Relaxed surfaces of Ba2CdTeO6 (Fm-3m)

Miller indices refer to the conventional cell with roughly a = 8.4 Å. A slab's termination, or an adsorbate's site, needn't be the most stable one. Unless it was free, the lattice is the bulk crystal's, which may come from another functional.

A (110) slab (8 Ba, 4 Cd, 24 O and 4 Te atoms), relaxed in r2SCAN+rVV10:
40
Lattice="5.8962 0 0 0 8.3384 0 0 0 27.3692" pbc="T T F"
O 1.482 0 8.076
O 4.415 0 8.076
Te 2.948 0 9.215
Ba 0 1.859 9.298
Cd 2.948 4.169 9.33
Ba 0 6.48 9.298
O 2.948 2.017 9.37
O 2.948 6.321 9.37
O 1.624 0 10.704
O 4.272 0 10.704
O 1.331 4.169 10.77
O 4.565 4.169 10.77
Ba 2.948 2.047 12.198
O 0 2.24 12.159
Te 0 4.169 12.153
O 0 6.099 12.159
Ba 2.948 6.292 12.198
Cd 0 0 12.277
O 1.37 4.169 13.504
O 4.527 4.169 13.504
O 1.579 0 13.865
O 4.318 0 13.865
Cd 2.948 4.169 15.092
Te 2.948 0 15.216
O 2.948 1.929 15.211
Ba 0 2.122 15.171
Ba 0 6.216 15.171
O 2.948 6.409 15.211
O 1.617 0 16.599
O 4.279 0 16.599
O 1.324 4.169 16.665
O 4.572 4.169 16.665
Cd 0 0 18.039
O 0 2.152 18
O 0 6.186 18
Ba 2.948 2.31 18.072
Ba 2.948 6.028 18.072
Te 0 4.169 18.154
O 1.467 4.169 19.293
O 4.43 4.169 19.293

A (100) slab (6 Ba, 3 Cd, 18 O and 3 Te atoms), relaxed in r2SCAN+rVV10 with the first 10 atoms held:
30
Lattice="5.8962 0 0 0 5.8962 0 0 0 26.3808" pbc="T T F"
Te 0 0 12.069
O 1.362 1.362 12.069
O 4.534 1.362 12.069
Cd 2.948 2.948 12.069
O 1.362 4.534 12.069
O 4.534 4.534 12.069
O 0 0 13.996
Ba 2.948 0 14.154
Ba 0 2.948 14.154
O 2.948 2.948 14.312
Cd 0 0 7.806
O 1.602 1.602 7.941
O 4.294 1.602 7.941
O 1.602 4.294 7.941
O 4.294 4.294 7.941
Te 2.948 2.948 8.033
O 2.948 2.948 9.899
Ba 2.948 0 9.952
Ba 0 2.948 9.952
O 0 0 10.112
O 1.59 1.59 16.238
O 4.306 1.59 16.238
Te 2.948 2.948 16.243
O 1.59 4.306 16.238
O 4.306 4.306 16.238
Cd 0 0 16.337
Ba 2.948 0 18.17
Ba 0 2.948 18.17
O 2.948 2.948 18.187
O 0 0 18.514

A (311) slab (10 Ba, 5 Cd, 30 O and 5 Te atoms), relaxed in r2SCAN+rVV10 with the first 16 atoms held:
50
Lattice="5.8962 0 0 -2.9481 9.7777 0 0 0 28.3707" pbc="T T F"
Te 0 3.556 12.347
O -1.362 4.788 12.928
O 1.362 4.788 12.928
Ba 0 0 12.976
O 0 9.71 13.119
Cd 2.948 6.222 13.604
O 0 2.734 14.09
Ba 2.948 2.667 14.233
O -1.362 7.656 14.28
O 1.362 7.656 14.28
Te 0 8.889 14.861
O 1.586 0.344 15.442
O 4.311 0.344 15.442
Ba 0 5.333 15.49
O 2.948 5.266 15.633
Cd 0 1.778 16.118
O 1.093 3.775 8.126
Ba 0.087 9.026 8.202
O 2.965 9.016 8.205
Cd -0.028 5.397 8.512
O 3.215 1.64 9.07
O -1.465 6.809 9.116
Ba 0.054 1.759 9.245
O 1.566 6.825 9.219
Te 2.994 7.967 9.794
Ba 2.83 4.32 10.213
O -1.512 9.129 10.504
O -0.06 4.374 10.617
O 1.65 9.121 10.604
Cd 2.995 0.896 11.077
O 3.056 6.982 11.469
Ba 0.008 7.056 11.673
O 1.375 2.331 11.77
O 4.556 2.285 11.841
Ba 2.95 7.917 16.629
O 0.003 8.096 16.624
O 1.563 3.224 16.815
O 4.328 3.22 16.807
Te 2.949 4.464 17.431
Ba 2.947 0.973 17.86
O -1.52 5.688 17.942
O 1.529 5.694 17.948
O -0.009 0.886 18.226
Cd 0.002 7.147 18.632
O 2.953 3.528 19.081
Ba 0 3.572 19.161
O -1.397 8.715 19.363
O 1.378 8.726 19.385
Te 2.945 9.668 19.838
O 0.014 1.41 20.89

A (110) slab (12 Ba, 6 Cd, 36 O and 6 Te atoms), relaxed in r2SCAN+rVV10 with the first 24 atoms held:
60
Lattice="5.8962 0 0 0 8.3384 0 0 0 33.2654" pbc="T T F"
O 1.362 4.169 13.573
O 4.534 4.169 13.573
O 1.586 0 13.796
O 4.311 0 13.796
Te 2.948 0 15.159
O 2.948 1.927 15.159
Ba 0 2.085 15.159
Cd 2.948 4.169 15.159
Ba 0 6.254 15.159
O 2.948 6.412 15.159
O 1.586 0 16.521
O 4.311 0 16.521
O 1.362 4.169 16.744
O 4.534 4.169 16.744
Cd 0 0 18.107
Ba 2.948 2.085 18.107
O 0 2.242 18.107
Te 0 4.169 18.107
O 0 6.096 18.107
Ba 2.948 6.254 18.107
O 1.362 4.169 19.469
O 4.534 4.169 19.469
O 1.586 0 19.692
O 4.311 0 19.692
O 1.48 0 8.066
O 4.416 0 8.066
Te 2.948 0 9.204
Ba 0 1.859 9.295
Ba 0 6.479 9.295
O 2.948 2.021 9.36
Cd 2.948 4.169 9.361
O 2.948 6.317 9.36
O 1.623 0 10.686
O 4.273 0 10.686
O 1.336 4.169 10.819
O 4.56 4.169 10.819
Cd 0 0 12.243
Ba 2.948 2.057 12.208
O 0 2.243 12.2
Te 0 4.169 12.203
O 0 6.096 12.2
Ba 2.948 6.282 12.208
Cd 2.948 4.169 21.022
Te 2.948 0 21.062
O 2.948 1.927 21.066
Ba 0 2.113 21.058
Ba 0 6.226 21.058
O 2.948 6.412 21.066
O 1.612 0 22.446
O 4.284 0 22.446
O 1.325 4.169 22.579
O 4.571 4.169 22.579
Cd 0 0 23.905
O 0 2.148 23.905
O 0 6.191 23.905
Ba 2.948 2.31 23.97
Ba 2.948 6.029 23.97
Te 0 4.169 24.061
O 1.468 4.169 25.199
O 4.428 4.169 25.199
